Relaxed structures: I-42d AgAlTe2(101) on Pmn21 AgCd2GaS4(100)

2 cells of AgAlTe2(101) on 2 of AgCd2GaS4(100), with [010] along [001]; the film is strained by +4.3% and +1.5% in the plane and −3.0% along its normal. The learned potential PET-MAD placed the film on the substrate, for up to three pairs of terminations. DFT then relaxed up to 6 Å on each side of the interface, with the rest of the substrate held and the rest of the film rigid, and the same atoms of each slab alone.

The interface (28 Ag, 16 Al, 24 Cd, 12 Ga, 48 S and 32 Te atoms), relaxed in r2SCAN+rVV10:
160
Lattice="6.6091 0 0 0 13.8047 0 0 0 60.48" pbc="T T F"
S 2.26 1.436 7.827
S 2.26 8.338 7.827
S 5.91 5.937 7.924
S 5.91 12.839 7.924
Ag 3.529 6.31 8.536
Ag 3.529 13.212 8.536
Ga 0.283 0.88 8.554
Ga 0.283 7.782 8.554
Cd 3.299 2.227 9.98
S 5.863 2.232 10.007
Cd 0.031 4.655 9.957
Cd 3.299 9.129 9.98
S 5.863 9.135 10.007
Cd 0.031 11.557 9.957
S 2.572 4.667 10.21
S 2.572 11.569 10.21
S 2.583 0.945 12.076
S 5.599 5.622 12.08
Ga 3.32 5.684 12.104
S 2.583 7.848 12.076
S 5.599 12.524 12.08
Ga 3.32 12.586 12.104
Ag 0.047 1.029 12.169
Ag 0.047 7.931 12.169
S 2.567 4.667 13.995
S 2.567 11.569 13.995
Cd 3.335 2.244 14.11
Cd 3.335 9.146 14.11
Cd 0.03 4.659 14.155
Cd 0.03 11.561 14.155
S 5.872 2.236 14.27
S 5.872 9.138 14.27
Ga 0.011 1.214 16.166
S 2.287 1.226 16.166
Ag 3.312 5.79 16.166
S 5.847 5.974 16.166
Ga 0.011 8.116 16.166
S 2.287 8.129 16.166
Ag 3.312 12.692 16.166
S 5.847 12.876 16.166
S 5.872 2.236 18.062
S 5.872 9.138 18.062
Cd 3.335 2.244 18.222
Cd 0.03 4.659 18.178
Cd 3.335 9.146 18.222
Cd 0.03 11.561 18.178
S 2.567 4.667 18.338
S 2.567 11.569 18.338
S 2.542 0.928 20.234
Ag 0.008 1.112 20.234
Ga 3.316 5.688 20.234
S 5.591 5.676 20.234
S 2.542 7.831 20.234
Ag 0.008 8.015 20.234
Ga 3.316 12.591 20.234
S 5.591 12.578 20.234
S 2.567 4.667 22.13
S 2.567 11.569 22.13
Cd 3.335 2.244 22.245
Cd 3.335 9.146 22.245
Cd 0.03 4.659 22.29
Cd 0.03 11.561 22.29
S 5.872 2.236 22.405
S 5.872 9.138 22.405
Ga 0.011 1.214 24.301
S 2.287 1.226 24.301
Ag 3.312 5.79 24.301
S 5.847 5.974 24.301
Ga 0.011 8.116 24.301
S 2.287 8.129 24.301
Ag 3.312 12.692 24.301
S 5.847 12.876 24.301
Cd 0.152 4.584 26.21
S 5.817 9.215 26.167
S 5.939 2.163 26.276
S 2.675 4.454 26.319
Cd 3.404 2.024 26.407
Cd 3.285 9.166 26.375
S 2.489 11.576 26.426
Cd 6.553 11.649 26.404
S 2.342 7.541 28.063
Ga 3.425 5.509 28.174
S 5.716 5.615 28.251
Ag 6.35 8.077 28.374
Ga 3.125 12.492 28.407
S 2.586 0.912 28.508
S 5.431 12.697 28.453
Ag 0.044 1.201 28.64
S 2.959 4.561 30.129
S 2.19 11.282 30.106
Cd 0.429 4.762 30.216
Cd 2.468 8.783 30.226
Cd 3.91 2.187 30.42
S 5.023 9.104 30.353
Cd 6.306 11.385 30.359
S 6.502 2.419 30.984
Te 0.726 7.148 32.015
Te 3.046 0.142 32.221
Al 5.389 8.911 32.547
Al 1.294 2.082 32.782
Te 6.414 11.28 33.278
Te 3.079 3.934 33.492
Al 2.038 6.211 34.086
Al 4.817 13.324 34.073
Te 3.617 8.33 34.47
Te 6.518 1.358 34.848
Ag 1.758 10.381 35.227
Ag 5.132 3.692 35.422
Te 0.282 5.771 36.038
Te 3.426 12.48 36.118
Ag 1.842 0.832 36.836
Ag 5.081 7.782 36.797
Te 3.375 3.048 37.518
Te 0.07 9.95 37.518
Al 1.738 5.054 38.129
Al 5.043 11.956 38.129
Te 6.513 0.258 38.787
Te 3.208 7.16 38.787
Al 5.045 2.363 39.45
Al 1.741 9.266 39.45
Te 0.066 4.373 40.061
Te 3.371 11.276 40.061
Ag 5.086 6.566 40.794
Ag 1.782 13.469 40.794
Te 3.514 1.758 41.507
Te 0.209 8.66 41.507
Ag 1.782 3.854 42.22
Ag 5.087 10.756 42.22
Te 3.375 6.047 42.954
Te 0.07 12.949 42.954
Al 5.043 1.15 43.565
Al 1.738 8.053 43.565
Te 6.513 3.257 44.223
Te 3.208 10.159 44.223
Al 5.045 5.362 44.886
Al 1.741 12.265 44.886
Te 3.371 0.47 45.497
Te 0.066 7.372 45.497
Ag 1.782 2.663 46.23
Ag 5.086 9.565 46.23
Te 3.514 4.757 46.943
Te 0.209 11.659 46.943
Ag 1.782 6.853 47.656
Ag 5.087 13.755 47.656
Te 0.068 2.115 48.389
Te 3.372 9.017 48.389
Al 5.024 4.09 48.998
Al 1.719 10.992 48.998
Te 6.465 6.232 49.633
Te 3.16 13.134 49.633
Al 1.661 1.411 50.399
Al 4.965 8.313 50.399
Te 3.215 3.56 50.868
Te 6.52 10.463 50.868
Ag 2.154 6.231 51.133
Ag 5.459 13.133 51.133
Ag 5.237 2.185 51.871
Ag 1.933 9.087 51.871
Te 0.648 0.721 52.669
Te 3.953 7.624 52.669

The strained slab of I-42d AgAlTe2(101) alone (16 Ag, 16 Al and 32 Te atoms), relaxed in r2SCAN+rVV10:
64
Lattice="6.6091 0 0 0 13.8047 0 0 0 33.6" pbc="T T F"
Te 3.307 0.056 6.552
Te 0 6.957 6.551
Te 3.239 4.268 7.518
Te 6.543 11.171 7.518
Al 2.158 1.939 7.814
Al 5.463 8.842 7.814
Al 1.716 6.253 8.363
Al 5.022 13.156 8.365
Te 6.537 1.499 9.031
Te 3.234 8.4 9.03
Ag 4.963 3.766 9.686
Ag 1.66 10.669 9.686
Te 0.228 5.7 10.471
Te 3.532 12.603 10.47
Ag 1.746 0.891 11.087
Ag 5.051 7.793 11.087
Te 3.372 3.042 11.898
Te 0.067 9.944 11.898
Al 1.735 5.048 12.509
Al 5.039 11.95 12.509
Te 6.509 0.252 13.167
Te 3.205 7.154 13.167
Al 5.042 2.358 13.83
Al 1.737 9.26 13.83
Te 0.063 4.368 14.441
Te 3.367 11.27 14.441
Ag 5.083 6.561 15.174
Ag 1.778 13.463 15.174
Te 3.51 1.752 15.887
Te 0.206 8.655 15.887
Ag 1.779 3.848 16.6
Ag 5.083 10.751 16.6
Te 3.372 6.041 17.334
Te 0.067 12.943 17.334
Al 5.039 1.145 17.945
Al 1.735 8.047 17.945
Te 6.509 3.251 18.604
Te 3.205 10.153 18.604
Al 5.042 5.357 19.266
Al 1.737 12.259 19.266
Te 3.367 0.465 19.878
Te 0.063 7.367 19.878
Ag 1.778 2.657 20.61
Ag 5.083 9.56 20.61
Te 3.51 4.751 21.323
Te 0.206 11.654 21.323
Ag 1.779 6.847 22.037
Ag 5.083 13.75 22.037
Te 0.064 2.109 22.769
Te 3.369 9.011 22.769
Al 5.02 4.084 23.378
Al 1.716 10.986 23.378
Te 6.461 6.226 24.013
Te 3.157 13.129 24.013
Al 1.657 1.405 24.779
Al 4.962 8.307 24.779
Te 3.212 3.554 25.248
Te 6.516 10.457 25.248
Ag 2.151 6.226 25.514
Ag 5.455 13.128 25.514
Ag 5.234 2.179 26.251
Ag 1.929 9.082 26.251
Te 0.645 0.716 27.049
Te 3.95 7.618 27.049

The interface (28 Ag, 16 Al, 24 Cd, 12 Ga, 48 S and 32 Te atoms), relaxed in r2SCAN+rVV10:
160
Lattice="6.6091 0 0 0 13.8047 0 0 0 60.48" pbc="T T F"
S 2.684 4.896 7.809
S 2.684 11.798 7.809
S 5.941 2.275 8.368
S 5.941 9.177 8.368
Cd 3.536 2.828 8.737
Cd 0.461 4.504 8.664
Cd 3.536 9.73 8.737
Cd 0.461 11.406 8.664
Ga 0.045 1.249 10.249
S 2.342 1.209 10.246
Ag 3.234 5.634 10.153
S 2.342 8.111 10.246
Ga 0.045 8.152 10.249
Ag 3.234 12.536 10.153
S 5.837 6.006 10.26
S 5.837 12.908 10.26
S 5.892 2.262 12.164
S 5.892 9.165 12.164
Cd 3.35 2.215 12.326
Cd 0.034 4.694 12.268
Cd 3.35 9.117 12.326
Cd 0.034 11.596 12.268
S 2.581 4.654 12.424
S 2.581 11.557 12.424
S 2.542 0.928 14.325
Ag 0.008 1.112 14.325
Ga 3.316 5.688 14.325
S 5.591 5.676 14.325
S 2.542 7.831 14.325
Ag 0.008 8.015 14.325
Ga 3.316 12.591 14.325
S 5.591 12.578 14.325
S 2.567 4.667 16.222
S 2.567 11.569 16.222
Cd 3.335 2.244 16.337
Cd 3.335 9.146 16.337
Cd 0.03 4.659 16.381
Cd 0.03 11.561 16.381
S 5.872 2.236 16.497
S 5.872 9.138 16.497
Ga 0.011 1.214 18.393
S 2.287 1.226 18.393
Ag 3.312 5.79 18.393
S 5.847 5.974 18.393
Ga 0.011 8.116 18.393
S 2.287 8.129 18.393
Ag 3.312 12.692 18.393
S 5.847 12.876 18.393
S 5.872 2.236 20.289
S 5.872 9.138 20.289
Cd 3.335 2.244 20.449
Cd 0.03 4.659 20.404
Cd 3.335 9.146 20.449
Cd 0.03 11.561 20.404
S 2.567 4.667 20.564
S 2.567 11.569 20.564
S 2.542 0.928 22.46
Ag 0.008 1.112 22.46
Ga 3.316 5.688 22.46
S 5.591 5.676 22.46
S 2.542 7.831 22.46
Ag 0.008 8.015 22.46
Ga 3.316 12.591 22.46
S 5.591 12.578 22.46
S 2.567 4.667 24.357
S 2.567 11.569 24.357
Cd 3.335 2.244 24.472
Cd 0.03 4.659 24.517
Cd 3.335 9.146 24.472
Cd 0.03 11.561 24.517
S 5.872 2.236 24.632
S 5.872 9.138 24.632
Ag 3.338 6.105 26.307
S 5.865 6.087 26.427
S 2.273 1.06 26.452
Ga 6.598 1.109 26.463
Ga 0.016 8.232 26.574
S 5.843 12.772 26.612
S 2.296 8.372 26.671
Ag 3.272 12.485 26.751
S 5.806 2.38 28.158
Cd 3.286 2.442 28.267
Cd 0.062 4.797 28.391
S 2.603 4.829 28.455
S 5.917 9.073 28.558
Cd 6.487 11.565 28.825
Cd 3.399 9.051 28.892
S 2.478 11.47 29.008
Ag 0.012 1.135 30.11
S 2.489 1.178 30.382
Ga 3.534 5.354 30.461
S 5.749 5.199 30.61
Ga 3.304 12.832 30.624
S 5.529 12.901 30.769
Ag 0.188 7.503 30.939
S 2.814 7.536 30.948
Te 5.786 9.845 32.114
Al 1.412 1.528 32.422
Te 2.233 4.107 32.504
Al 4.067 8.034 32.849
Te 2.321 12.839 33.182
Te 5.599 6.221 33.877
Al 0.763 10.693 34.005
Al 4.311 4.035 34.14
Te 5.901 1.855 34.18
Te 2.514 8.893 34.766
Ag 4.208 13.595 35.219
Ag 1.258 6.571 35.591
Te 6.014 11.583 36.066
Te 2.723 4.331 36.243
Ag 0.706 2.312 36.596
Ag 4.372 9.451 36.825
Te 2.605 0.321 37.53
Te 5.91 7.223 37.53
Al 4.273 5.217 38.141
Al 0.968 12.12 38.141
Te 5.743 3.111 38.799
Te 2.438 10.013 38.799
Al 4.276 1.005 39.462
Al 0.971 7.907 39.462
Te 2.601 5.897 40.073
Te 5.906 12.8 40.073
Ag 1.012 3.705 40.806
Ag 4.316 10.607 40.806
Te 2.744 1.611 41.519
Te 6.048 8.513 41.519
Ag 4.317 6.417 42.232
Ag 1.012 13.319 42.232
Te 5.91 4.224 42.966
Te 2.605 11.127 42.966
Al 4.273 2.218 43.577
Al 0.968 9.12 43.577
Te 5.743 0.112 44.235
Te 2.438 7.014 44.235
Al 0.971 4.908 44.898
Al 4.276 11.811 44.898
Te 2.601 2.898 45.509
Te 5.906 9.801 45.509
Ag 1.012 0.705 46.242
Ag 4.316 7.608 46.242
Te 6.048 5.514 46.955
Te 2.744 12.416 46.955
Ag 4.317 3.418 47.668
Ag 1.012 10.32 47.668
Te 5.907 1.254 48.401
Te 2.602 8.156 48.401
Al 0.949 6.181 49.01
Al 4.254 13.084 49.01
Te 2.39 4.039 49.645
Te 5.695 10.941 49.645
Al 0.891 1.958 50.411
Al 4.196 8.86 50.411
Te 5.75 6.711 50.88
Te 2.445 13.613 50.88
Ag 4.689 4.04 51.145
Ag 1.384 10.942 51.145
Ag 4.467 1.183 51.883
Ag 1.163 8.086 51.883
Te 6.488 2.647 52.681
Te 3.183 9.55 52.681

The interface (28 Ag, 16 Al, 24 Cd, 12 Ga, 48 S and 32 Te atoms), relaxed in r2SCAN+rVV10:
160
Lattice="6.6091 0 0 0 13.8047 0 0 0 60.48" pbc="T T F"
S 2.26 1.436 7.779
S 2.26 8.338 7.779
S 5.91 5.937 7.875
S 5.91 12.839 7.875
Ga 0.283 0.88 8.506
Ag 3.529 6.31 8.488
Ga 0.283 7.782 8.506
Ag 3.529 13.212 8.488
Cd 3.299 2.227 9.931
Cd 0.031 4.655 9.908
Cd 3.299 9.129 9.931
Cd 0.031 11.557 9.908
S 5.863 2.232 9.958
S 5.863 9.135 9.958
S 2.572 4.667 10.162
S 2.572 11.569 10.162
S 2.583 0.945 12.028
S 5.599 5.622 12.031
S 2.583 7.848 12.028
S 5.599 12.524 12.031
Ag 0.047 1.029 12.12
Ga 3.32 5.684 12.055
Ag 0.047 7.931 12.12
Ga 3.32 12.586 12.055
S 2.567 4.667 13.946
S 2.567 11.569 13.946
Cd 3.335 2.244 14.061
Cd 0.03 4.659 14.106
Cd 3.335 9.146 14.061
Cd 0.03 11.561 14.106
S 5.872 2.236 14.221
S 5.872 9.138 14.221
Ga 0.011 1.214 16.117
S 2.287 1.226 16.117
Ag 3.312 5.79 16.117
S 5.847 5.974 16.117
Ga 0.011 8.116 16.117
S 2.287 8.129 16.117
Ag 3.312 12.692 16.117
S 5.847 12.876 16.117
S 5.872 2.236 18.014
S 5.872 9.138 18.014
Cd 0.03 4.659 18.129
Cd 0.03 11.561 18.129
Cd 3.335 2.244 18.174
Cd 3.335 9.146 18.174
S 2.567 4.667 18.289
S 2.567 11.569 18.289
S 2.542 0.928 20.185
Ag 0.008 1.112 20.185
Ga 3.316 5.688 20.185
S 5.591 5.676 20.185
S 2.542 7.831 20.185
Ag 0.008 8.015 20.185
Ga 3.316 12.591 20.185
S 5.591 12.578 20.185
S 2.567 4.667 22.081
S 2.567 11.569 22.081
Cd 3.335 2.244 22.197
Cd 0.03 4.659 22.241
Cd 3.335 9.146 22.197
Cd 0.03 11.561 22.241
S 5.872 2.236 22.357
S 5.872 9.138 22.357
Ga 0.011 1.214 24.253
S 2.287 1.226 24.253
Ag 3.312 5.79 24.253
S 5.847 5.974 24.253
Ga 0.011 8.116 24.253
S 2.287 8.129 24.253
Ag 3.312 12.692 24.253
S 5.847 12.876 24.253
S 5.902 2.26 26.149
S 5.849 9.123 26.174
Cd 0.007 11.55 26.224
Cd 3.362 2.165 26.335
Cd 0.113 4.686 26.269
S 2.541 11.454 26.338
S 2.656 4.602 26.39
Cd 3.3 9.012 26.371
Ga 3.232 12.499 28.235
S 5.52 12.679 28.21
S 2.555 0.855 28.337
Ga 3.473 5.525 28.318
S 5.742 5.736 28.34
S 2.446 7.619 28.333
Ag 0.004 1.263 28.389
Ag 6.46 8.209 28.514
Cd 0.001 11.041 29.669
Cd 3.425 9.214 29.947
S 2.88 4.309 30.106
S 2.397 11.467 30.081
Cd 3.923 1.924 30.179
Cd 0.298 4.552 30.3
S 6.324 2.199 30.688
S 5.686 9.06 30.813
Te 0.707 6.539 32.384
Ag 5.704 11.124 32.415
Te 4.318 13.444 32.393
Ag 3.082 5.269 32.565
Ag 6.33 1.4 33.157
Ag 2.669 8.104 33.569
Te 1.381 10.631 33.943
Te 4.707 3.716 34.035
Al 2.998 12.739 34.483
Al 6.269 5.753 34.623
Te 1.467 0.993 35.206
Te 4.809 7.899 35.257
Al 2.945 3.085 35.897
Al 6.275 10.035 35.883
Te 1.329 5.087 36.539
Te 4.598 11.999 36.476
Ag 6.2 0.355 37.234
Ag 2.896 7.257 37.234
Te 4.468 2.449 37.947
Te 1.164 9.351 37.947
Ag 6.2 4.545 38.661
Ag 2.895 11.447 38.661
Te 4.607 6.737 39.395
Te 1.302 13.64 39.395
Al 2.939 1.841 40.005
Al 6.244 8.743 40.005
Te 1.469 3.947 40.664
Te 4.774 10.85 40.664
Al 2.937 6.053 41.326
Al 6.241 12.956 41.326
Te 4.611 1.161 41.938
Te 1.306 8.063 41.938
Ag 6.2 3.354 42.671
Ag 2.896 10.256 42.671
Te 4.468 5.448 43.383
Te 1.164 12.35 43.383
Ag 2.895 0.641 44.097
Ag 6.2 7.544 44.097
Te 1.302 2.834 44.831
Te 4.607 9.737 44.831
Al 2.939 4.84 45.442
Al 6.244 11.743 45.442
Te 4.774 0.044 46.1
Te 1.469 6.947 46.1
Al 6.241 2.15 46.763
Al 2.937 9.052 46.763
Te 4.611 4.16 47.374
Te 1.306 11.062 47.374
Ag 6.228 6.314 48.183
Ag 2.924 13.216 48.183
Te 1.145 1.51 48.801
Te 4.449 8.412 48.801
Ag 3.027 3.438 49.59
Ag 6.332 10.34 49.59
Te 1.437 5.699 50.234
Te 4.741 12.601 50.234
Al 6.26 0.945 50.902
Al 2.956 7.847 50.902
Al 5.823 5.26 51.464
Al 2.518 12.162 51.464
Te 4.742 2.929 51.759
Te 1.437 9.832 51.759
Te 1.367 0.244 52.717
Te 4.672 7.146 52.717

The strained slab of I-42d AgAlTe2(101) alone (16 Ag, 16 Al and 32 Te atoms), relaxed in r2SCAN+rVV10:
64
Lattice="6.6091 0 0 0 13.8047 0 0 0 33.6" pbc="T T F"
Te 0.732 6.489 6.553
Te 4.036 13.393 6.553
Ag 2.792 5.046 7.285
Ag 6.096 11.947 7.281
Ag 5.842 0.973 8.076
Ag 2.537 7.878 8.074
Te 4.765 3.655 8.35
Te 1.46 10.559 8.349
Al 6.333 5.789 8.816
Al 3.028 12.691 8.816
Te 1.519 0.959 9.583
Te 4.822 7.861 9.582
Al 2.962 3.102 10.218
Al 6.266 10.004 10.217
Te 1.311 5.083 10.833
Te 4.616 11.985 10.833
Ag 6.201 0.349 11.564
Ag 2.896 7.251 11.564
Te 4.469 2.443 12.277
Te 1.164 9.345 12.277
Ag 6.2 4.539 12.99
Ag 2.896 11.441 12.99
Te 4.608 6.732 13.724
Te 1.303 13.634 13.724
Al 2.94 1.835 14.335
Al 6.244 8.738 14.335
Te 1.47 3.942 14.993
Te 4.774 10.844 14.993
Al 2.937 6.047 15.656
Al 6.242 12.95 15.656
Te 4.612 1.155 16.267
Te 1.307 8.057 16.267
Ag 6.201 3.348 17
Ag 2.896 10.25 17
Te 4.469 5.442 17.713
Te 1.164 12.344 17.713
Ag 2.896 0.635 18.426
Ag 6.2 7.538 18.426
Te 1.303 2.828 19.16
Te 4.608 9.731 19.16
Al 2.94 4.834 19.771
Al 6.244 11.737 19.771
Te 4.774 0.038 20.429
Te 1.47 6.941 20.429
Al 6.242 2.144 21.092
Al 2.937 9.046 21.092
Te 4.612 4.154 21.703
Te 1.307 11.056 21.703
Ag 6.229 6.308 22.512
Ag 2.924 13.21 22.512
Te 1.145 1.504 23.131
Te 4.45 8.406 23.131
Ag 3.028 3.432 23.919
Ag 6.333 10.334 23.919
Te 1.438 5.693 24.564
Te 4.742 12.595 24.564
Al 6.261 0.939 25.231
Al 2.956 7.841 25.231
Al 5.824 5.254 25.793
Al 2.519 12.156 25.793
Te 4.742 2.924 26.089
Te 1.438 9.826 26.089
Te 1.368 0.238 27.047
Te 4.673 7.14 27.047
